Relaxed point defects in ScHf6N8 (Fm-3m)

Each is one defect in a periodic cell, named by the atoms that it adds and removes. Nearby atoms may have rearranged, and its site needn't be the most stable one. Unless it was free, the lattice is the bulk crystal's, which may come from another functional.

Pt in place of one Sc atom (Hf36N48PtSc5), relaxed in r2SCAN:
90
Lattice="8.9695 -4.4848 4.4848 17.939 0 0 13.4543 -4.4848 17.939" pbc="T T T"
Hf 4.488 -2.241 2.243
N 6.741 -2.246 2.249
Hf 8.972 -2.223 2.226
N 11.202 -2.246 2.249
Hf 13.457 -2.241 2.243
N 15.712 -2.236 2.238
N 20.173 -2.235 2.238
Hf 17.941 -2.258 2.261
Pt 8.972 -4.483 4.486
N 11.123 -4.483 4.486
N 15.759 -4.483 4.486
Sc 17.942 -4.483 4.486
N 20.124 -4.483 4.486
N 24.759 -4.483 4.486
N 8.972 -2.331 4.485
N 17.942 -2.309 4.476
Hf 6.708 -2.225 4.487
Hf 11.236 -2.226 4.485
N 13.446 -2.177 4.49
Hf 15.685 -2.248 4.486
Hf 20.199 -2.247 4.488
N 22.437 -2.177 4.488
N 26.911 -4.484 6.638
Hf 11.237 -4.482 6.744
Hf 15.684 -4.481 6.722
N 17.942 -4.492 6.66
Hf 20.199 -4.483 6.721
Hf 24.648 -4.484 6.743
N 6.738 -2.245 6.722
Hf 8.972 -2.226 6.743
N 11.206 -2.247 6.724
Hf 13.458 -2.231 6.735
N 15.704 -2.24 6.73
Hf 17.942 -2.246 6.723
N 20.18 -2.239 6.729
Hf 22.426 -2.234 6.738
N 13.446 -4.481 6.792
N 22.437 -4.479 6.792
N 11.281 -4.484 8.963
Sc 13.457 -4.479 8.975
N 15.633 -4.49 8.97
N 20.249 -4.493 8.967
Sc 22.427 -4.482 8.971
N 24.604 -4.487 8.96
N 13.46 -2.305 8.974
Hf 20.178 -2.25 8.968
N 22.423 -2.305 8.983
N 13.454 -4.48 11.149
N 22.43 -4.47 11.149
Hf 11.215 -4.483 11.213
Hf 15.693 -4.481 11.222
Hf 20.184 -4.483 11.213
Hf 24.675 -4.486 11.203
N 17.938 -4.496 11.277
N 26.914 -4.487 11.277
N 17.945 -6.661 13.442
Hf 15.699 -6.726 13.455
Hf 20.19 -6.716 13.458
Hf 24.669 -6.726 13.455
N 26.908 -6.661 13.452
N 15.764 -4.48 13.466
Sc 17.942 -4.484 13.454
N 20.12 -4.473 13.459
N 24.736 -4.476 13.456
Sc 26.911 -4.488 13.451
N 29.087 -4.483 13.462
N 17.931 -4.488 15.634
N 26.922 -4.485 15.634
Hf 17.943 -6.733 15.688
N 20.189 -6.727 15.697
Hf 22.427 -6.72 15.703
N 24.665 -6.726 15.696
Hf 26.91 -6.735 15.69
N 29.162 -6.72 15.701
Hf 31.396 -6.741 15.682
N 33.631 -6.722 15.704
Hf 15.721 -4.483 15.682
Hf 20.17 -4.483 15.705
Hf 24.684 -4.485 15.704
Hf 29.132 -4.485 15.682
N 13.457 -4.483 15.789
N 22.427 -4.474 15.766
N 17.931 -6.789 17.938
N 26.922 -6.79 17.935
Hf 20.169 -6.719 17.938
N 22.426 -6.658 17.949
Hf 24.683 -6.719 17.94
Hf 29.132 -6.741 17.94
Hf 33.661 -6.742 17.938
N 31.396 -6.634 17.941

Pt in place of one Hf atom (Hf35N48PtSc6), relaxed in r2SCAN:
90
Lattice="8.9695 -4.4848 4.4848 17.939 0 0 13.4543 -4.4848 17.939" pbc="T T T"
N 11.219 -2.247 2.248
N 15.694 -2.237 2.237
N 20.186 -2.232 2.24
Hf 4.487 -2.222 2.261
N 6.726 -2.244 2.251
Hf 13.456 -2.231 2.255
N 8.969 -2.355 4.288
Sc 8.971 -4.483 4.486
N 11.125 -4.481 4.488
N 24.755 -4.482 4.486
N 17.937 -2.329 4.483
Hf 6.822 -2.239 4.506
Hf 11.106 -2.232 4.513
N 13.476 -2.166 4.481
Hf 15.725 -2.246 4.475
Hf 20.163 -2.246 4.472
N 22.412 -2.169 4.482
N 26.907 -4.681 6.614
N 17.946 -4.486 6.64
Hf 11.117 -4.46 6.733
Hf 15.721 -4.498 6.723
Hf 20.159 -4.494 6.723
Hf 24.771 -4.459 6.734
N 6.567 -2.293 6.68
N 11.378 -2.288 6.678
Hf 13.5 -2.25 6.718
N 15.704 -2.244 6.723
Hf 17.942 -2.245 6.724
N 20.178 -2.246 6.725
Hf 22.383 -2.248 6.721
N 13.471 -4.487 6.8
N 22.407 -4.488 6.803
Pt 8.995 -1.811 7.156
Hf 6.787 -2.254 8.932
Hf 11.169 -2.254 8.937
N 11.259 -4.474 8.962
Sc 13.458 -4.492 8.963
N 15.655 -4.493 8.979
N 20.227 -4.492 8.98
Sc 22.427 -4.491 8.961
N 24.625 -4.475 8.961
N 13.451 -2.323 8.957
N 22.431 -2.322 8.961
Hf 15.73 -2.247 8.976
Hf 20.15 -2.246 8.973
N 13.463 -4.497 11.131
N 22.422 -4.492 11.131
Hf 15.755 -4.521 11.199
Hf 20.136 -4.517 11.201
Hf 24.702 -4.48 11.207
Hf 29.122 -4.479 11.207
N 17.945 -4.243 11.227
N 26.908 -4.495 11.298
N 26.914 -6.641 13.443
N 15.778 -4.481 13.457
Sc 17.943 -4.469 13.47
N 20.109 -4.479 13.46
N 24.738 -4.487 13.45
Sc 26.91 -4.475 13.463
N 29.083 -4.488 13.451
N 17.937 -6.711 13.695
N 26.91 -4.462 15.635
N 20.189 -6.732 15.683
Hf 22.427 -6.743 15.684
N 24.665 -6.741 15.692
Hf 26.91 -6.664 15.73
N 29.164 -6.732 15.699
Hf 31.397 -6.735 15.684
N 33.628 -6.724 15.691
N 13.458 -4.522 15.731
Hf 15.692 -4.484 15.698
Hf 20.186 -4.5 15.698
Hf 24.66 -4.484 15.693
Hf 29.168 -4.468 15.69
N 17.938 -4.449 15.657
Hf 17.944 -6.694 15.758
N 22.43 -4.522 15.751
Hf 20.192 -6.731 17.939
N 22.424 -6.673 17.901
Hf 24.668 -6.726 17.923
Hf 29.161 -6.726 17.939
N 31.396 -6.691 17.9
N 20.257 -4.491 17.933
Sc 22.426 -4.496 17.928
N 24.596 -4.491 17.933
N 17.94 -6.788 17.96
N 26.915 -6.767 17.974
Hf 33.623 -6.732 17.955
Hf 22.424 -6.752 20.117
Hf 31.397 -6.791 20.157

Pt in place of one N atom (Hf36N47PtSc6), relaxed in r2SCAN:
90
Lattice="8.9695 -4.4848 4.4848 17.939 0 0 13.4543 -4.4848 17.939" pbc="T T T"
Pt 3.225 -0.001 0.001
N 6.779 -0.002 0.002
Sc 8.949 0 0
N 11.137 0 0
Sc 17.933 0 0
N 6.704 -2.242 2.242
Hf 8.96 -2.225 2.225
N 11.185 -2.224 2.224
Hf 13.425 -2.242 2.242
N 15.673 -2.243 2.243
Hf 22.392 -2.241 2.241
Hf 17.928 -2.261 2.261
N 20.155 -2.26 2.26
N 24.771 -4.483 4.483
N 8.968 -2.316 4.483
N 17.929 -2.313 4.489
Hf 20.175 -2.274 4.505
Hf 6.716 -2.24 4.485
N 13.455 -2.164 4.483
Hf 15.701 -2.241 4.482
N 22.416 -2.177 4.483
Hf 11.112 -2.067 4.487
Hf 15.7 -4.484 6.731
N 17.929 -4.483 6.657
Hf 20.175 -4.464 6.694
Hf 24.656 -4.489 6.727
N 26.907 -4.484 6.652
N 15.681 -2.258 6.725
N 6.718 -2.245 6.711
Hf 8.96 -2.221 6.743
Hf 13.425 -2.246 6.724
Hf 17.935 -2.245 6.728
N 20.18 -2.229 6.739
Hf 22.421 -2.241 6.728
N 13.455 -4.486 6.809
N 22.416 -4.486 6.789
N 11.185 -2.22 6.751
Hf 11.111 -4.483 6.904
Hf 24.668 -2.285 8.947
N 11.27 -4.483 9.011
Sc 13.452 -4.485 8.976
N 15.625 -4.496 8.964
Sc 22.416 -4.485 8.963
N 24.598 -4.496 8.953
N 20.24 -4.446 8.968
N 13.446 -2.31 8.967
N 22.42 -2.316 8.966
Hf 15.691 -2.249 8.967
N 13.451 -4.485 11.145
N 22.416 -4.491 11.138
Hf 15.691 -4.486 11.205
Hf 24.667 -4.509 11.171
Hf 29.145 -4.482 11.218
N 17.936 -4.481 11.285
Hf 20.183 -4.462 11.254
N 26.9 -4.482 11.28
N 15.755 -4.483 13.415
N 17.931 -6.654 13.46
Hf 20.182 -6.686 13.479
N 26.905 -6.66 13.454
Hf 29.145 -6.72 13.455
Sc 17.931 -4.478 13.455
N 20.113 -4.468 13.466
N 24.724 -4.526 13.453
Sc 26.906 -4.491 13.454
N 29.08 -4.479 13.465
Hf 15.597 -4.487 15.521
N 17.94 -4.483 15.618
N 26.901 -4.483 15.632
N 33.609 -6.751 15.674
Hf 17.909 -6.724 15.7
N 20.166 -6.725 15.712
Hf 22.419 -6.728 15.7
N 24.665 -6.739 15.684
Hf 26.905 -6.728 15.695
N 29.141 -6.711 15.699
Hf 31.384 -6.743 15.676
Hf 20.186 -4.482 15.696
Hf 24.66 -4.505 15.728
Hf 29.14 -4.485 15.694
N 13.453 -4.483 15.771
N 22.413 -4.489 15.767
Hf 33.535 -6.904 17.937
N 17.94 -6.809 17.94
N 26.901 -6.789 17.94
Hf 20.185 -6.731 17.938
N 22.414 -6.657 17.938
Hf 24.66 -6.694 17.918
Hf 29.141 -6.727 17.943
N 31.392 -6.652 17.938
